Relaxed structures: amorphous Si26Te50S24

A learned potential made each cell by melting and quenching, and DFT then relaxed it at 0 K.

A cell of the glass, with its volume free (24 S, 26 Si and 50 Te atoms), relaxed in r2SCAN+rVV10:
100
Lattice="14.9642 0 0 0 14.9642 0 0 0 14.9642" pbc="T T T"
S 12.825 9.002 0.303
Te 10.999 3.314 0.48
Si 11.262 13.629 0.535
S 12.935 14.875 1.134
S 14.444 11.823 1.194
Te 9.313 0.109 1.28
Si 12.748 10.645 1.658
S 10.962 11.826 1.677
Te 7.691 12.811 1.722
Te 5.168 13.855 1.708
Te 4.109 7.149 1.775
Te 6 1.915 1.905
Te 0.035 2.566 1.895
Te 7.166 4.602 1.942
Te 9.931 7.055 1.966
Si 12.322 7.94 2.104
Te 2.416 10.594 2.154
Si 11.191 4.888 2.449
Si 14.08 13.578 2.387
Te 13.522 5.819 2.62
Te 6.67 9.757 2.962
Te 1.236 14.749 3.061
Te 2.374 3.537 3.324
Si 4.21 9.18 3.274
S 12.653 9.547 3.492
S 10.516 3.784 4.157
S 13.005 13.134 4.19
Si 5.75 1.752 4.419
Te 1.842 12.372 4.648
Te 8.6 7.028 4.907
S 4.094 0.509 5.057
Te 5.045 4.179 5.056
Si 7.012 10.822 5.213
S 5.785 12.559 5.175
Te 7.961 0.88 5.297
Te 9.482 11.258 5.324
Te 13.776 2.876 5.424
Si 1.154 3.772 5.56
Te 3.543 8.925 5.645
Si 10.228 5.273 5.695
Si 14.526 12.838 5.69
S 11.998 6.388 6.208
Te 0.75 6.135 6.387
Si 6.699 14.016 6.474
Si 13.5 4.98 6.817
Te 11.023 14.594 6.864
Si 4.742 0.093 7.094
S 2.093 2.558 7.072
Te 6.065 9.323 7.063
S 13.617 11.506 7.102
S 0.001 14.431 7.06
Si 4.038 3.411 7.269
Te 7.367 6.405 7.363
Si 9.625 12.603 7.473
Te 9.127 4.131 7.613
S 5.362 1.934 8.055
S 7.689 13.237 8.168
Te 8.913 9.067 8.342
Te 3.141 13.577 8.394
Si 13.958 13.134 8.481
Te 4.069 5.359 8.841
Te 13.242 3.969 9.104
Te 1.973 9.662 9.114
S 13.704 7.833 9.419
Te 10.449 11.267 9.431
Te 12.107 14.6 9.421
Te 5.128 12.213 9.986
Si 12.837 6.099 10.374
Te 10.378 6.468 10.406
Si 0.616 8.065 10.439
Te 7.196 8.297 10.433
S 6.99 3.645 10.603
Te 0.091 12.168 10.556
Si 4.84 3.945 10.793
Te 3.695 1.661 10.932
S 1.417 6.11 10.884
Te 3.686 10.395 11.482
Te 10.831 8.566 12.235
Te 13.888 14.141 12.212
Si 8.446 9.339 12.308
S 13.282 5.72 12.46
S 0.244 8.682 12.471
Te 8.048 11.823 12.493
Si 7.071 4.243 12.645
Si 0.275 6.539 12.639
Te 4.843 5.404 12.818
S 0.415 2.564 12.948
Te 11.398 13.083 13.012
Si 2.361 1.62 13.055
S 8.616 5.488 13.444
Te 2.226 14.074 13.49
S 7.541 2.473 13.78
Te 5.672 10.851 13.936
Te 4.969 14.216 13.879
Te 7.003 8.384 14.151
S 3.157 2.647 14.74
Si 1.16 3.422 14.755
Te 3.239 8.983 14.849
Te 1.25 5.946 14.851
Si 8.579 3.941 14.954

A cell of the glass, with its volume free (24 S, 26 Si and 50 Te atoms), relaxed in r2SCAN+rVV10:
100
Lattice="14.9766 0 0 0 14.9766 0 0 0 14.9766" pbc="T T T"
Te 9.61 14.299 0.247
Te 0.908 3.851 0.385
Te 2.818 7.745 0.402
Si 9.966 11.858 0.726
Te 10.585 7.179 0.836
S 5.031 10.554 0.801
S 5.754 2.561 0.952
S 13.824 0.617 1.124
Te 1.231 11.216 1.292
Te 6.985 7.252 1.436
Si 4.891 8.621 1.714
Te 12.834 5.928 1.801
Te 12.199 11.411 1.824
Si 11.678 3.693 2.047
Te 6.222 13.916 2.083
Te 2.57 0.628 2.393
Si 5.043 1.157 2.401
Si 13.251 2.01 2.639
Si 1.614 2.956 2.625
Te 8.463 11.039 2.58
Te 1.04 6.476 3.425
S 10.184 3.67 3.614
Te 3.17 4.723 3.61
S 12.082 0.749 3.935
S 14.855 2.693 3.901
Si 6.925 7.551 3.951
Te 10.563 12.103 4.092
Te 4.729 8.758 4.212
Te 5.784 2.256 4.53
Te 14.614 12.98 4.526
Te 2.285 12.221 4.702
S 8.601 8.56 4.858
Si 11.01 2.259 4.983
S 7.009 5.749 5.104
Te 6.095 13.156 5.151
Te 14.651 5.786 5.714
Te 12.942 9.303 6.041
Te 4.544 0.334 6.116
S 9.479 1.348 6.164
Si 8.495 6.877 6.163
S 1.872 8.723 6.211
S 10.413 5.998 6.357
Si 13.812 11.624 6.498
S 12.134 3.15 6.594
Te 2.443 2.742 6.744
Si 1.996 10.777 6.756
Te 8.302 12.982 6.809
Si 14.947 7.987 6.879
Te 11.921 13.02 7.425
S 14.606 0.696 7.53
Si 10.537 2.356 7.745
Te 8.111 10.499 7.922
Te 3.346 5.343 7.956
S 0.377 11.459 7.977
Te 4.068 11.178 8.065
Si 9.881 5.653 8.405
Si 0.882 2.115 8.557
Te 7.87 7.153 8.594
S 9.124 3.687 8.711
Si 13.195 14.706 8.813
Te 2.928 13.587 8.985
S 14.747 3.881 9.079
Te 5.801 1.774 9.285
Si 1.297 5.372 9.415
S 11.691 6.152 9.43
Te 14.929 7.533 9.364
Te 3.848 7.932 9.624
Te 11.31 1.119 9.774
Te 5.332 14.215 10.21
S 1.894 1.309 10.279
Te 7.073 10.905 10.497
Te 11.431 10.647 10.62
Te 14.192 13.473 10.774
Te 8.478 13.168 11.085
Te 6.158 5.114 11.183
Si 3.811 6.189 11.327
S 1.989 5.078 11.453
Si 11.405 6.544 11.51
Si 5.805 2.658 11.62
Si 0.39 0.556 11.651
S 9.507 5.973 12.317
Te 12.363 8.722 12.325
Te 0.686 9.636 12.286
Te 3.2 10.87 12.44
Si 10.262 11.996 12.402
Te 13.772 2.315 12.469
S 4.114 2.277 12.835
S 7.356 1.9 12.881
S 12.683 5.546 12.922
Te 11.625 13.919 13.331
Te 4.78 6.371 13.624
Te 1.545 14.845 13.766
S 9.52 10.696 13.944
Si 10.801 5.465 13.983
Si 5.639 1.445 14.098
Te 14.427 11.366 14.101
Te 5.293 13.976 14.387
Si 14.961 1.663 14.586
Si 3.111 10.272 14.85
Te 10.417 3.155 14.894

A cell of the glass, with its volume free (24 S, 26 Si and 50 Te atoms), relaxed in r2SCAN+rVV10:
100
Lattice="15.0844 0 0 0 15.0844 0 0 0 15.0844" pbc="T T T"
Te 11.557 2.261 0.277
Te 8.836 2.582 0.391
Si 9.479 9.768 0.476
Te 5.016 7.782 0.634
Te 14.536 8.012 0.587
Te 13.866 14.092 0.579
Te 6.038 5.268 1.028
Si 1.533 9.205 1.301
Te 11.983 5.52 1.749
S 2.305 13.936 1.7
Te 11.523 9.648 1.888
Si 2.459 11.811 1.887
Te 2.605 3.103 1.983
S 8.027 10.263 1.987
Te 9.298 5.526 2.329
S 5.839 14.548 2.319
S 0.721 10.77 2.574
Te 3.124 7.802 2.654
Si 3.974 13.815 3.03
S 4.109 11.678 3.225
S 9.206 13.711 3.218
Te 14.286 2.343 3.355
Si 9.496 9.557 3.388
Si 13.072 4.524 3.836
S 10.757 1.695 3.891
Te 4.417 3.966 3.918
Te 13.107 13.565 4.233
Te 0.039 5.885 4.399
Te 9.119 7.332 4.438
Si 6.158 14.794 4.427
Si 9.334 0.296 4.549
Si 12.644 0.919 4.627
S 7.481 1.377 4.701
Si 8.762 12.878 5.135
Te 3.772 15.078 5.176
S 6.653 12.948 5.452
Te 5.721 8.939 5.563
Te 9.799 10.673 5.631
Te 11.435 4.456 5.77
Te 13.851 7.83 5.862
Te 2.704 3.492 6.044
Te 3.332 10.316 6.106
Te 6.766 5.17 6.367
S 9.698 14.36 6.385
Si 13.333 13.705 6.745
Si 5.085 6.971 6.985
Te 12.974 1.088 7.125
Si 12.982 5.866 7.184
Te 2.645 6.372 7.199
Te 0.454 12.655 7.427
S 14.448 4.483 7.921
S 12.007 12.535 7.992
S 5.636 2.099 8.359
Te 2.598 9.052 8.419
Te 1.877 1.831 8.465
Si 6.761 3.921 8.578
Te 4.195 13.249 8.819
Si 13.761 11.784 8.963
S 12.105 6.454 9.052
Te 6.326 11.477 9.148
Te 9.15 3.546 9.212
S 13.506 9.68 9.233
Te 8.52 7.359 9.37
Te 5.671 7.712 9.446
Si 3.975 2.407 9.691
Si 13.706 5.218 9.799
Te 7.688 15.041 10.031
Si 5.694 5.207 10.23
S 3.716 4.435 10.364
S 0.429 6.209 10.385
Te 9.371 9.738 10.456
Si 5.241 14.545 10.705
Te 0.753 2.574 11.135
Si 13.932 12.756 11.084
Te 12.744 14.946 11.063
Si 13.835 9.67 11.355
S 4.227 1.194 11.451
Te 12.829 3.703 11.643
Si 6.668 11.951 11.637
Si 8.769 3.833 11.74
Te 8.832 13.27 11.842
Te 1.177 13.411 11.787
Te 1.205 9.408 11.897
Si 14.97 0.453 12.121
Si 0.002 7.222 12.206
S 13.035 7.888 12.198
S 12.952 11.321 12.356
S 5.172 13.261 12.421
Te 6.783 5.271 12.459
Te 10.653 5.276 12.495
Te 8.362 1.608 12.87
Si 8.608 9.719 12.902
S 6.532 10.24 12.928
S 9.763 11.183 13.984
Te 0.634 5.96 14.277
S 8.839 8.116 14.302
Te 14.995 1.248 14.5
Te 2.887 10.664 14.806
Te 4.404 3.403 14.95
Te 11.241 14.586 15.01

A cell of the glass, with its volume free (24 S, 26 Si and 50 Te atoms), relaxed in r2SCAN+rVV10:
100
Lattice="14.9967 0 0 0 14.9967 0 0 0 14.9967" pbc="T T T"
S 0.855 2.788 0.072
Te 1.645 13.72 0.333
Te 13.142 14.6 0.325
Te 4.287 12.918 0.392
S 9.471 0.406 1.066
Te 6.632 3.641 1.218
Te 5.895 7.496 1.35
Si 10.313 11.454 1.656
Te 9.662 9.059 1.775
Si 13.688 4.475 2.098
S 0.889 10.412 2.119
Te 1.174 3.901 2.204
Te 7.015 9.768 2.32
S 12.32 11.411 2.385
Te 9.121 4.11 2.457
Si 1.213 12.505 2.507
S 12.592 2.689 2.59
Si 12.869 13.463 2.554
Te 4.839 14.158 2.869
Te 2.79 1.116 2.992
S 8.971 12.456 3.002
Si 9.664 14.469 2.992
Te 4.889 4.131 3.383
Si 6.064 6.384 3.619
S 2.177 7.593 3.627
S 14.695 13.516 3.659
S 13.228 5.63 3.831
Si 2.043 9.72 3.787
S 3.989 10.624 3.819
Si 3.122 12.584 3.914
S 11.611 14.598 3.876
Te 8.05 0.872 4.301
Te 8.427 5.965 4.385
Si 12.787 3.622 4.492
Si 3.071 7.2 5.557
Te 5.486 7.903 5.568
Te 4.051 0.843 5.665
S 14.358 2.805 5.699
S 11.203 3.498 5.892
Te 0.852 10.489 5.862
Te 2.921 4.703 5.971
Te 2.695 13.379 6.256
Si 7.808 14.48 6.434
Te 7.016 3.376 6.604
Te 11.739 9.095 6.62
Te 12.568 11.695 6.576
Te 6.57 12.323 6.582
Te 8.8 10.587 6.686
Si 12.944 3.39 7.208
Te 1.639 8.227 7.387
Te 9.964 14.603 7.726
Te 6.304 0.962 7.873
Te 4.934 4.703 7.919
Te 9.712 6.04 7.877
Si 10.435 12.149 7.871
Te 13.787 5.627 8.002
Te 14.677 0.11 8.094
S 12.211 8.752 9.012
Te 12.767 1.776 9.139
Si 11.801 6.664 9.122
S 1.854 2.984 9.266
S 3.087 14.688 9.312
Te 3.798 9.936 9.615
Si 1.412 0.963 9.719
Si 8.306 6.269 9.945
Te 2.739 6.352 9.868
S 6.842 7.822 9.931
S 7.509 4.28 10.135
Te 0.527 11.854 10.082
Te 10.966 11.506 10.312
Te 7.383 11.61 10.62
Si 2.292 13.474 10.907
Si 2.022 4.241 11.008
Te 0.23 7.854 10.951
Si 1.733 9.869 11.109
S 11.713 6.172 11.225
Te 12.249 13.7 11.271
Si 5.022 11.166 11.404
Si 7.467 9.216 11.479
Si 9.687 6.676 11.76
S 0.059 4.044 11.935
Te 0.983 0.312 12.104
S 4.019 12.97 12.092
Si 7.009 4.248 12.225
S 9.415 8.757 12.255
Te 10.308 0.281 12.49
Te 6.442 1.815 12.591
S 5.344 5.525 12.563
Te 13.19 9.152 12.598
Si 3.59 4.321 12.819
Te 5.642 9.526 13.252
Te 8.933 5.147 13.608
Te 2.106 10.02 13.637
Te 14.627 11.195 13.808
Si 0.426 4.604 13.967
Te 4.211 2.256 14.161
Te 2.414 6.09 14.18
S 10.14 12.168 14.638
Si 10.696 14.235 14.734
Te 13.312 5.652 14.917

A cell of the glass, with its volume free (24 S, 26 Si and 50 Te atoms), relaxed in r2SCAN+rVV10:
100
Lattice="15.1578 0 0 0 15.1578 0 0 0 15.1578" pbc="T T T"
S 3.323 8.877 0.38
S 5.527 11.749 0.36
Te 2.664 14.711 0.479
Te 10.213 14.739 0.484
Te 10.537 5.206 0.551
Te 8.554 2.957 0.775
Te 6.273 1.01 0.948
Te 1.66 5.635 1.122
Te 2.088 2.84 1.241
Si 13.829 14.371 1.41
Si 4.422 10.339 1.507
S 9.242 11.124 1.653
Te 13.001 12.007 1.841
Si 10.596 12.756 1.961
Te 12.021 0.818 2.197
S 7.676 6.561 2.71
S 3.137 11.547 2.7
Te 0.827 14.435 2.664
Si 9.752 6.044 2.769
S 5.659 9.132 2.754
S 14.226 8.464 3.007
Te 13.044 4.755 3.179
S 10.863 7.88 3.197
Si 8.602 11.719 3.617
S 6.588 12.454 3.696
Si 12.743 7.164 3.863
S 2.483 8.241 3.883
S 5.796 3.901 3.962
S 10.019 13.257 3.995
Si 7.343 5.311 4.424
Si 2.915 10.272 4.402
Si 6.115 10.48 4.366
Si 0.502 8.625 4.594
Te 9.685 4.415 4.694
Te 14.294 1.649 4.954
Te 8.353 9.803 5.255
Si 14.028 4.121 5.391
Te 0.744 11.002 5.416
S 0.694 5.195 5.757
S 4.53 10.448 5.8
Te 3.088 1.942 5.879
Si 4.932 3.655 5.913
S 12.834 7.266 6.021
Te 12.951 13.484 6.051
Si 14.974 7.121 6.233
Te 6.789 6.501 6.618
Te 4.111 5.887 6.726
Si 13.031 1.978 7.13
S 12.81 4.107 7.166
Te 11.468 11.614 7.493
Te 10.899 0.754 7.559
Te 6.512 2.617 7.611
Te 8.905 12.519 7.801
Te 15.036 13.876 7.811
Si 4.42 1.258 7.939
Te 5.231 14.055 8.075
Te 0.657 7.58 8.526
Te 14.938 1.403 8.721
Te 14.669 10.111 8.709
Te 9.97 5.996 8.955
Te 10.456 8.724 9.312
Te 3.098 13.025 9.447
Te 10.209 2.456 9.664
Te 7.138 9.299 9.665
Te 3.305 1.928 10.131
Te 4.392 9.095 10.063
Te 7.696 5.378 10.3
Te 8.92 13.762 10.271
Si 2.946 14.831 11.227
Te 13.827 10.119 11.324
Te 14.128 2.608 11.411
S 12.53 6.434 11.394
Si 11.907 8.499 11.361
Te 11.743 1.306 11.635
Si 7.756 10.524 11.809
Te 9.974 11.75 11.84
S 0.944 14.525 11.966
S 6.204 11.948 12.133
Te 4.394 7.243 12.176
Te 2.282 10.821 12.294
S 6.616 2.63 12.596
S 0.67 6.865 12.729
S 2.4 3.894 12.836
Te 8.891 5.596 12.872
Si 13.748 6.519 13.124
Te 4.598 14.599 13.125
Si 3.909 9.314 13.524
Te 10.8 8.945 13.618
S 7.52 9.332 13.595
Si 5.806 10.61 13.737
Si 1.049 5.131 13.918
Si 5.256 1.723 13.982
Te 13.84 4.107 14.025
Si 0.813 13.92 14.045
Si 7.28 4.065 14.057
Te 0.488 11.432 14.343
Si 3.671 3.353 14.504
S 14.126 14.911 14.508
Te 13.173 8.271 14.831
Te 5.236 5.278 15.039

A cell of the glass, with its volume free (24 S, 26 Si and 50 Te atoms), relaxed in r2SCAN+rVV10:
100
Lattice="15.0365 0 0 0 15.0365 0 0 0 15.0365" pbc="T T T"
Te 13.884 2.017 0.088
Te 3.108 1.385 0.173
Si 14.666 11.732 0.254
Te 4.69 12.751 0.372
Si 0.822 8.994 0.467
Te 3.343 8.914 0.879
Si 13.688 14.689 0.96
Te 8.601 2.317 1.087
Te 10.248 4.517 1.129
Te 0.936 13.646 1.301
S 9.761 11.946 1.647
Te 1.059 2.412 1.685
Te 3.632 6.333 1.779
Si 10.154 14.06 1.923
Te 13.736 6.011 2.013
Te 14.152 10.024 2.019
Te 5.929 11.174 2.294
Te 6.819 7.634 2.731
Si 8.097 12.195 2.977
Te 12.342 14.507 3.118
Te 4.515 2.41 3.294
Te 7.498 5.014 3.379
Te 8.194 14.662 3.404
Te 10.976 8.111 3.758
S 1.053 8.067 3.981
Si 2.667 6.668 4.067
S 3.718 13.999 4.138
Si 14.848 5.078 4.159
S 2.731 10.888 4.247
Si 8.531 8.552 4.333
S 13.891 3.183 4.486
S 1.884 4.754 4.596
Si 3.708 0.876 5.121
Te 5.486 4.294 5.147
Te 8.063 10.872 5.136
Si 2.285 9.126 5.362
S 3.862 7.681 5.547
Si 2.91 12.567 5.544
Te 12.164 10.983 5.583
Te 10.51 4.396 5.656
S 13.904 6.208 5.728
S 1.781 1.477 5.858
Si 10.386 6.92 5.895
Si 12.982 4.302 6.074
S 8.342 7.453 6.177
S 0.98 13.118 6.251
S 5.119 0.917 6.735
Te 9.324 1.017 7.206
S 1.275 9.606 7.17
Te 8.105 13.619 7.321
Si 1.673 14.885 7.253
Te 12.282 13.07 7.441
Te 4.469 12.176 7.48
S 11.514 7.516 7.596
Si 11.639 9.689 7.674
S 13.697 3.256 7.817
Si 3.946 14.604 7.919
S 9.735 10.373 8.4
Te 1.528 5.821 8.542
Si 10.057 12.509 8.535
Si 2.069 8.305 8.659
S 4.181 8.464 9.042
Te 0.171 0.299 9.197
S 10.755 4.683 9.267
Te 13.394 9.46 9.448
Te 5.262 4.249 9.514
Te 8.293 1.815 9.628
Si 12.725 3.96 9.599
Te 6.966 10.41 10.182
Te 4.499 14.931 10.343
Si 10.248 3.055 10.533
Si 3.157 5.269 10.476
S 1.336 8.993 10.537
Te 0.997 13.029 10.505
Te 14.099 5.778 10.704
Te 8.929 7.138 10.653
S 12.223 2.251 10.811
Te 9.767 13.254 10.93
Si 4.396 2.351 10.961
Si 3.378 8.62 11.032
Te 13.659 11.757 10.952
Te 2.11 3.255 11.553
Si 8.59 9.334 11.819
S 3.548 6.741 12.039
Te 10.643 10.788 12.16
S 9.3 3.635 12.349
S 3.747 10.317 12.262
Si 5.854 10.632 12.39
Si 9.742 5.721 12.553
Te 5.942 1.894 12.952
Te 12.26 5.905 13.079
Te 6.301 12.96 13.209
Te 11.938 8.517 13.773
Te 7.164 9.108 13.916
S 0.726 10.483 13.936
Te 12.745 13.061 14.286
Te 4.743 3.606 14.691
Te 8.569 6.206 14.733
Te 9.955 0.322 14.77
Te 0.327 6.547 14.936
